Relaxed surfaces of CaTiAs2 (R-3m)

Miller indices refer to the conventional cell with roughly a = 3.8 Å, c = 20.2 Å. A slab's termination, or an adsorbate's site, needn't be the most stable one. Unless it was free, the lattice is the bulk crystal's, which may come from another functional.

A (10-14) slab with O added as an adsorbate (16 As, 8 Ca, 1 O and 8 Ti atoms), relaxed in RPBE with the first 16 atoms held:
33
Lattice="7.7314 0 0 0 8.1385 0 0 0 23.7021" pbc="T T F"
As 0 4.931 6.155
As 3.866 4.931 6.155
Ca 1.933 2.607 6.321
Ca 5.799 2.607 6.321
As 0 0.323 6.501
As 3.866 0.323 6.501
Ti 1.933 6.642 6.7
Ti 5.799 6.642 6.7
Ca 0 4.453 9.128
Ca 3.866 4.453 9.128
Ti 0 0.446 9.186
Ti 3.866 0.446 9.186
As 1.933 6.717 9.183
As 5.799 6.717 9.183
As 1.933 2.22 9.313
As 5.799 2.22 9.313
As 0.01 0.39 11.871
As 3.856 0.39 11.871
Ti 5.798 2.136 11.935
Ti 1.933 2.175 11.976
As 0.004 4.035 11.994
As 3.862 4.035 11.993
Ca 5.799 6.299 12.055
Ca 1.933 6.289 12.389
Ti 4.079 3.952 14.451
Ti 7.518 3.952 14.451
O 1.933 6.997 14.632
As 5.798 2.113 14.676
As 1.933 2.372 14.761
Ca 0.076 0.003 14.884
Ca 3.789 0.003 14.884
As 5.798 5.796 15.03
As 1.933 5.09 15.296

A (10-14) slab (16 As, 8 Ca and 8 Ti atoms), relaxed in RPBE with the first 16 atoms held:
32
Lattice="7.7314 0 0 0 8.1385 0 0 0 23.7021" pbc="T T F"
As 0 4.931 6.155
As 3.866 4.931 6.155
Ca 1.933 2.607 6.321
Ca 5.799 2.607 6.321
As 0 0.323 6.501
As 3.866 0.323 6.501
Ti 1.933 6.642 6.7
Ti 5.799 6.642 6.7
Ca 0 4.453 9.128
Ca 3.866 4.453 9.128
Ti 0 0.446 9.186
Ti 3.866 0.446 9.186
As 1.933 6.717 9.183
As 5.799 6.717 9.183
As 1.933 2.22 9.313
As 5.799 2.22 9.313
As 3.857 0.417 11.891
As 7.723 0.418 11.891
Ti 1.926 2.192 12.019
Ti 5.793 2.192 12.014
As 3.856 4.059 12.019
As 7.721 4.059 12.018
Ca 1.92 6.324 12.073
Ca 5.788 6.323 12.074
Ti 3.852 4.14 14.502
Ti 7.718 4.133 14.499
As 1.925 2.315 14.701
As 5.787 2.314 14.698
Ca 3.855 0.032 14.885
Ca 7.719 0.032 14.884
As 1.92 5.848 15.046
As 5.786 5.843 15.047
